Relaxed point defects in CoSi4 (I4/mmm)

Each is one defect in a periodic cell, named by the atoms that it adds and removes. Nearby atoms may have rearranged, and its site needn't be the most stable one. Unless it was free, the lattice is the bulk crystal's, which may come from another functional.

One Co vacancy (Co11Si48), relaxed in r2SCAN:
59
Lattice="0 0 10.0626 -7.4404 7.4404 0 -1.8601 -9.3005 -5.0313" pbc="T T T"
Si -1.855 -7.577 -3.683
Si -3.719 -5.521 -3.692
Si -5.521 -3.719 -3.692
Si -7.577 -1.855 -3.683
Si -1.842 -7.424 -1.31
Si -3.708 -5.585 -1.338
Si -1.869 -3.801 -1.339
Si -5.585 -3.708 -1.338
Si -3.801 -1.869 -1.339
Si -7.424 -1.842 -1.31
Si -5.533 -0.01 -1.33
Si -7.45 1.907 -1.33
Co -3.719 -3.719 0
Co -3.6 0 0
Co -7.387 0.054 0
Co -3.72 3.72 0
Co -7.44 3.84 0
Si -1.842 -7.424 1.31
Si -3.708 -5.585 1.338
Si -1.869 -3.801 1.339
Si -5.585 -3.708 1.338
Si -3.801 -1.869 1.339
Si -7.424 -1.842 1.31
Si -5.533 -0.01 1.33
Si -1.724 -0.005 1.349
Si -7.45 1.907 1.33
Si -3.78 1.859 1.339
Si -5.582 3.661 1.339
Si -7.445 5.717 1.349
Si -1.855 -7.577 3.683
Si -3.719 -5.521 3.692
Si -1.85 -3.767 3.702
Si -5.521 -3.719 3.692
Si -7.577 -1.855 3.683
Si -3.767 -1.85 3.702
Si -5.499 0.009 3.692
Si -1.876 -0.018 3.721
Si -3.715 1.848 3.693
Si -7.432 1.941 3.692
Si -5.592 3.725 3.693
Si -7.459 5.564 3.721
Co -1.861 -5.7 5.031
Co -5.7 -1.861 5.031
Co -1.914 -1.914 5.031
Co -5.581 1.859 5.031
Co -1.862 1.862 5.031
Co -5.578 5.578 5.031
Si -1.876 -0.018 6.342
Si -7.459 5.564 6.342
Si -1.85 -3.767 6.361
Si -3.767 -1.85 6.361
Si -5.499 0.009 6.37
Si -3.715 1.848 6.369
Si -7.432 1.941 6.37
Si -5.592 3.725 6.369
Si -1.724 -0.005 8.714
Si -3.78 1.859 8.723
Si -5.582 3.661 8.723
Si -7.445 5.717 8.714

One Si vacancy (Co12Si47), relaxed in r2SCAN:
59
Lattice="0 0 10.0626 -7.4404 7.4404 0 -1.8601 -9.3005 -5.0313" pbc="T T T"
Si -3.599 -5.83 -3.699
Si -5.589 -3.726 -3.7
Si -7.416 -1.946 -3.717
Si -1.907 -7.377 -1.352
Si -1.864 -3.671 -1.352
Si -7.45 -1.871 -1.353
Si -5.639 0.039 -1.353
Si -7.479 1.819 -1.372
Si -3.729 -5.59 -1.337
Si -5.581 -3.734 -1.34
Si -3.664 -1.846 -1.325
Co -3.847 -0.01 -0.051
Co -3.716 -3.729 -0.017
Co -7.496 -0.032 0.007
Co -7.445 3.671 -0.018
Co -3.703 3.697 0.043
Si -1.857 -3.791 1.328
Si -5.561 -3.65 1.349
Si -7.468 -1.873 1.349
Si -3.789 -1.827 1.3
Si -5.613 -0.05 1.319
Si -3.482 1.733 1.332
Si -7.465 1.836 1.342
Si -5.58 3.722 1.332
Si -7.361 5.55 1.315
Si -1.88 -7.453 1.406
Si -3.709 -5.567 1.361
Si -0.993 0.985 1.65
Si -3.722 -5.557 3.721
Si -5.576 -3.742 3.709
Si -1.907 -3.667 3.678
Si -7.43 -1.796 3.707
Si -3.685 -1.825 3.659
Si -5.637 -0.001 3.679
Si -1.93 0.042 3.68
Si -7.462 1.796 3.707
Si -3.717 1.863 3.695
Si -5.571 3.716 3.692
Si -7.435 5.584 3.678
Si -1.847 -7.438 3.817
Co -1.857 -5.46 4.981
Co -5.538 -1.861 5.012
Co -1.834 -1.81 5.038
Co -5.577 1.851 5.014
Co -5.566 5.56 5.049
Co -1.877 1.871 5.097
Si -7.479 1.927 6.332
Si -1.815 -3.693 6.351
Si -3.703 -1.841 6.372
Si -5.513 -0.009 6.359
Si -1.853 0.014 6.437
Si -3.739 1.842 6.392
Si -5.656 3.696 6.381
Si -7.433 5.601 6.38
Si -5.563 3.71 8.741
Si -7.51 5.563 8.739
Si -1.869 -0.019 8.848
Si -3.745 1.855 8.752
Co -7.375 7.369 10.045
